Relaxed structures: R3m MoS2(0001) on R-3 ZnPdF6(01-12)

6 cells of MoS2(0001) on 2 of ZnPdF6(01-12), with [10-10] along [01-1-1]; the film is strained by +2.1% and −2.9% in the plane and +0.7% along its normal. The learned potential PET-MAD placed the film on the substrate, for up to three pairs of terminations. DFT then relaxed up to 6 Å on each side of the interface, with the rest of the substrate held and the rest of the film rigid, and the same atoms of each slab alone.

The interface (72 F, 24 Mo, 12 Pd, 48 S and 12 Zn atoms), relaxed in r2SCAN+rVV10:
168
Lattice="0 5.3466 0 -9.7287 0 0 0 0 60.48" pbc="T T F"
F -9.03 2.516 7.52
F -4.166 2.516 7.52
F -5.747 0.674 8.663
F -0.883 0.674 8.663
F -6.421 3.334 8.675
F -1.557 3.334 8.675
Pd -4.878 2.309 9.223
Pd -0.013 2.309 9.223
Zn -7.228 4.956 9.417
Zn -2.364 4.956 9.417
F -8.198 1.282 9.749
F -3.334 1.282 9.749
F -8.896 3.961 9.761
F -4.032 3.961 9.761
F -5.618 2.07 11.037
F -0.754 2.07 11.037
F -6.476 4.756 11.209
F -1.612 4.756 11.209
F -8.836 0.148 12.323
F -3.971 0.148 12.323
F -8.098 2.868 12.349
F -3.234 2.868 12.349
Zn -4.877 1.846 12.886
Zn -0.013 1.846 12.886
Pd -7.293 4.516 12.93
Pd -2.428 4.516 12.93
F -6.501 0.827 13.479
F -1.636 0.827 13.479
F -5.733 3.555 13.495
F -0.869 3.555 13.495
F -8.064 4.279 14.668
F -3.2 4.279 14.668
F -8.961 1.618 14.76
F -4.097 1.618 14.76
F -6.428 2.342 15.933
F -1.563 2.342 15.933
F -5.66 5.07 15.949
F -0.796 5.07 15.949
Pd -4.864 1.382 16.506
Pd 0 1.382 16.506
Zn -7.296 4.055 16.506
Zn -2.432 4.055 16.506
F -8.166 0.421 17.079
F -3.301 0.421 17.079
F -8.933 3.04 17.063
F -4.069 3.04 17.063
F -5.632 1.145 18.252
F -0.767 1.145 18.252
F -6.529 3.83 18.344
F -1.665 3.83 18.344
F -8.092 1.936 19.533
F -3.228 1.936 19.533
F -8.86 4.555 19.517
F -3.995 4.555 19.517
Zn -4.864 0.921 20.091
Zn 0 0.921 20.091
Pd -7.296 3.594 20.091
Pd -2.432 3.594 20.091
F -6.501 5.253 20.648
F -1.636 5.253 20.648
F -5.733 2.634 20.664
F -0.869 2.634 20.664
F -8.064 3.358 21.837
F -3.2 3.358 21.837
F -8.961 0.697 21.929
F -4.097 0.697 21.929
F -6.428 1.421 23.102
F -1.563 1.421 23.102
F -5.66 4.149 23.118
F -0.796 4.149 23.118
Pd -4.871 0.458 23.661
Pd -0.006 0.46 23.659
Zn -7.285 3.129 23.71
Zn -2.421 3.13 23.71
F -8.929 2.105 24.236
F -4.061 2.102 24.238
F -8.191 4.833 24.258
F -3.33 4.83 24.265
F -5.689 0.214 25.378
F -0.831 0.234 25.374
F -6.497 2.882 25.536
F -1.661 2.94 25.554
F -8.082 0.968 26.808
F -3.221 0.977 26.789
F -8.792 3.657 26.781
F -3.93 3.666 26.901
Zn -4.893 -0.001 27.143
Zn -0.025 5.31 27.126
Pd -7.238 2.638 27.332
Pd -2.358 2.623 27.358
F -5.692 1.606 27.934
F -0.795 1.588 27.883
F -6.369 4.285 27.923
F -1.463 4.248 27.98
F -7.987 2.448 29.037
F -3.05 2.296 29.071
S -7.185 1.156 31.39
S -3.957 1.161 31.389
S -0.705 1.171 31.372
S -8.816 3.85 31.381
S -5.571 3.84 31.371
S -2.328 3.855 31.383
Mo -8.814 0.296 32.941
Mo -5.572 0.286 32.946
Mo -2.326 0.297 32.941
Mo -7.192 2.964 32.932
Mo -3.949 2.967 32.934
Mo -0.708 2.97 32.933
S -7.193 1.169 34.494
S -3.949 1.17 34.492
S -0.706 1.174 34.489
S -8.814 3.84 34.487
S -5.572 3.834 34.489
S -2.327 3.843 34.488
S -8.813 1.985 37.544
S -5.57 1.985 37.544
S -2.327 1.985 37.544
S -7.192 4.659 37.544
S -3.949 4.659 37.544
S -0.706 4.659 37.544
Mo -7.192 1.11 39.103
Mo -3.949 1.11 39.103
Mo -0.706 1.11 39.103
Mo -8.813 3.783 39.103
Mo -5.57 3.783 39.103
Mo -2.327 3.783 39.103
S -8.813 1.987 40.661
S -5.57 1.987 40.661
S -2.328 1.987 40.661
S -7.192 4.66 40.661
S -3.949 4.66 40.661
S -0.706 4.66 40.661
S -8.813 0.203 43.789
S -5.57 0.203 43.789
S -2.327 0.203 43.789
S -7.192 2.876 43.789
S -3.949 2.876 43.789
S -0.706 2.876 43.789
Mo -8.813 2.001 45.348
Mo -5.57 2.001 45.348
Mo -2.327 2.001 45.348
Mo -7.192 4.674 45.348
Mo -3.949 4.674 45.348
Mo -0.706 4.674 45.348
S -8.813 0.205 46.906
S -5.57 0.205 46.906
S -2.328 0.205 46.906
S -7.192 2.878 46.906
S -3.949 2.878 46.906
S -0.706 2.878 46.906
S -7.193 1.04 49.936
S -3.95 1.04 49.936
S -0.707 1.04 49.936
S -8.814 3.713 49.936
S -5.571 3.713 49.936
S -2.328 3.713 49.936
Mo -8.815 0.163 51.494
Mo -5.572 0.163 51.494
Mo -2.329 0.163 51.494
Mo -7.193 2.836 51.494
Mo -3.95 2.836 51.494
Mo -0.707 2.836 51.494
S -7.193 1.04 53.051
S -3.95 1.04 53.051
S -0.707 1.04 53.051
S -8.814 3.713 53.051
S -5.572 3.713 53.051
S -2.329 3.713 53.051

The strained slab of R3m MoS2(0001) alone (24 Mo and 48 S atoms), relaxed in r2SCAN+rVV10:
72
Lattice="0 5.3466 0 -9.7287 0 0 0 0 35.84" pbc="T T F"
S -7.181 1.171 7.093
S -3.938 1.17 7.092
S -0.695 1.171 7.093
S -8.802 3.844 7.091
S -5.559 3.844 7.092
S -2.317 3.844 7.092
Mo -8.802 0.293 8.65
Mo -5.56 0.293 8.65
Mo -2.316 0.293 8.65
Mo -7.181 2.967 8.65
Mo -3.938 2.966 8.65
Mo -0.696 2.966 8.649
S -7.181 1.169 10.207
S -3.938 1.169 10.207
S -0.695 1.169 10.207
S -8.803 3.843 10.206
S -5.559 3.843 10.207
S -2.316 3.843 10.206
S -8.804 2.012 13.242
S -5.561 2.012 13.242
S -2.318 2.012 13.242
S -7.182 4.686 13.242
S -3.939 4.686 13.242
S -0.697 4.686 13.242
Mo -7.182 1.137 14.8
Mo -3.939 1.137 14.8
Mo -0.696 1.137 14.8
Mo -8.804 3.81 14.8
Mo -5.561 3.81 14.8
Mo -2.318 3.81 14.8
S -8.804 2.014 16.358
S -5.561 2.014 16.358
S -2.318 2.014 16.358
S -7.182 4.687 16.358
S -3.939 4.687 16.358
S -0.697 4.687 16.358
S -8.804 0.23 19.486
S -5.561 0.23 19.486
S -2.318 0.23 19.486
S -7.182 2.903 19.486
S -3.939 2.903 19.486
S -0.697 2.903 19.486
Mo -8.804 2.028 21.045
Mo -5.561 2.028 21.045
Mo -2.318 2.028 21.045
Mo -7.182 4.701 21.045
Mo -3.939 4.701 21.045
Mo -0.696 4.701 21.045
S -8.804 0.232 22.603
S -5.561 0.232 22.603
S -2.318 0.232 22.603
S -7.182 2.905 22.603
S -3.939 2.905 22.603
S -0.697 2.905 22.603
S -7.183 1.067 25.634
S -3.94 1.067 25.634
S -0.697 1.067 25.634
S -8.805 3.74 25.634
S -5.562 3.74 25.634
S -2.319 3.74 25.634
Mo -8.805 0.19 27.191
Mo -5.562 0.19 27.191
Mo -2.319 0.19 27.191
Mo -7.184 2.863 27.191
Mo -3.941 2.863 27.191
Mo -0.698 2.863 27.191
S -7.183 1.067 28.749
S -3.941 1.067 28.749
S -0.698 1.067 28.749
S -8.805 3.74 28.749
S -5.562 3.74 28.749
S -2.319 3.74 28.749
